Relaxed structures: Si/Ge0.9375Sn0.0625 on Si0.835Ge0.165(001)

Each layer is strained to the substrate's lattice, and an alloy is one quasirandom cell.

Bulk Si, strained in its (001) plane (Si), relaxed in r2SCAN+rVV10:
{"group": "I4_1/amd", "origin": 2, "cell": {"a": 3.866, "c": 5.406}, "sites": [["Si", "4a", 0, 0.25, 0.875]]}

Bulk Ge0.9375Sn0.0625, strained in its (001) plane (Ge0.9375Sn0.0625), relaxed in r2SCAN+rVV10:
{"group": "C2", "cell": {"a": 10.936, "b": 10.936, "c": 11.776, "beta": 90.0}, "sites": [["Ge", "2a", 0, 0.2523, 0], ["Ge", "2a", 0, 0.7499, 0], ["Ge", "2b", 0, 0.2501, 0.5], ["Ge", "2b", 0, 0.7381, 0.5], ["Ge", "4c", 0.0014, 0.4989, 0.7513], ["Ge", "4c", 0.0053, 0.0054, 0.7574], ["Ge", "4c", 0.123, 0.3748, 0.3729], ["Ge", "4c", 0.123, 0.3754, 0.8771], ["Ge", "4c", 0.1244, 0.6228, 0.1232], ["Ge", "4c", 0.1246, 0.1277, 0.6284], ["Ge", "4c", 0.1253, 0.1272, 0.1227], ["Ge", "4c", 0.126, 0.6222, 0.626], ["Ge", "4c", 0.1272, 0.8746, 0.877], ["Ge", "4c", 0.2442, 0.246, 0.7591], ["Ge", "4c", 0.2454, 0.5056, 0.4919], ["Ge", "4c", 0.2488, 0.4992, 0.9984], ["Ge", "4c", 0.2499, 0.2498, 0.2502], ["Sn", "4c", 0.1267, 0.8756, 0.3734]]}

A superlattice of the two layers (46 Ge, 48 Si and 2 Sn atoms), relaxed in r2SCAN:
96
Lattice="7.7329 0 0 0 7.7329 0 0 0 33.8817" pbc="T T T"
Si 3.873 0 0.667
Si 3.869 3.868 0.66
Si 7.732 3.879 0.681
Si 7.728 7.722 0.689
Si 1.939 3.872 2.018
Si 5.795 3.871 2.022
Si 1.939 7.729 2.02
Si 5.795 7.729 2.03
Si 1.935 1.934 3.371
Si 5.798 1.936 3.375
Si 1.939 5.8 3.379
Si 5.795 5.798 3.383
Si 0.001 1.934 4.726
Si 3.866 1.934 4.73
Si 0.001 5.799 4.729
Si 3.866 5.799 4.738
Si 0 0.001 6.082
Si 3.866 0.002 6.086
Si 0.001 3.866 6.083
Si 3.866 3.865 6.087
Si 1.932 0.001 7.438
Si 5.801 0.001 7.438
Si 1.932 3.866 7.438
Si 5.801 3.866 7.438
Si 1.932 1.934 8.792
Si 5.8 1.934 8.793
Si 1.933 5.799 8.791
Si 5.8 5.8 8.792
Si 0 1.934 10.146
Si 3.865 1.934 10.145
Si 0 5.799 10.146
Si 3.865 5.799 10.145
Si 0.001 0 11.497
Si 3.864 0 11.497
Si 0 3.866 11.501
Si 3.866 3.866 11.502
Si 5.8 0.001 12.845
Si 1.932 0.001 12.854
Si 1.932 3.865 12.857
Si 5.8 3.865 12.855
Si 1.932 1.931 14.213
Si 5.8 1.928 14.206
Si 1.931 5.801 14.209
Si 5.801 5.805 14.201
Si 3.87 5.805 15.549
Si 3.87 1.928 15.558
Si 7.728 1.928 15.56
Si 7.728 5.805 15.557
Ge 3.878 3.871 16.939
Ge 7.72 3.867 16.948
Ge -0.001 7.731 16.969
Ge 3.866 7.727 16.961
Ge 1.937 3.871 18.372
Ge 5.794 3.871 18.423
Ge 1.937 7.727 18.428
Ge 5.795 7.727 18.429
Ge 1.946 1.961 19.836
Ge 5.787 1.935 19.873
Ge 1.931 5.768 19.858
Ge 5.798 5.797 19.895
Ge 0.017 1.956 21.278
Ge 3.848 1.955 21.33
Ge 0.015 5.774 21.336
Ge 3.847 5.774 21.336
Ge 0.074 0.028 22.704
Ge 3.779 0 22.743
Ge 7.731 3.833 22.801
Ge 3.868 3.863 22.839
Ge 1.908 0.029 24.259
Sn 5.811 0.02 24.286
Ge 1.915 3.845 24.279
Ge 5.818 3.83 24.294
Ge 1.856 5.808 25.679
Ge 1.931 1.935 25.782
Ge 5.898 5.702 25.783
Ge 5.791 2.013 25.887
Ge 0.022 1.952 27.287
Ge 3.837 1.959 27.306
Ge 0.038 5.781 27.272
Sn 3.848 5.788 27.281
Ge 0.004 7.732 28.726
Ge 3.867 0.088 28.823
Ge 0.035 3.869 28.765
Ge 3.838 3.791 28.863
Ge 1.912 0.018 30.235
Ge 5.826 0.02 30.23
Ge 5.826 3.851 30.23
Ge 1.911 3.849 30.29
Ge 1.905 1.92 31.729
Ge 5.831 1.936 31.706
Ge 1.931 5.813 31.692
Ge 5.803 5.801 31.669
Ge 3.874 1.93 33.143
Ge 3.873 5.804 33.141
Ge 7.728 5.805 33.148
Ge 7.729 1.93 33.198
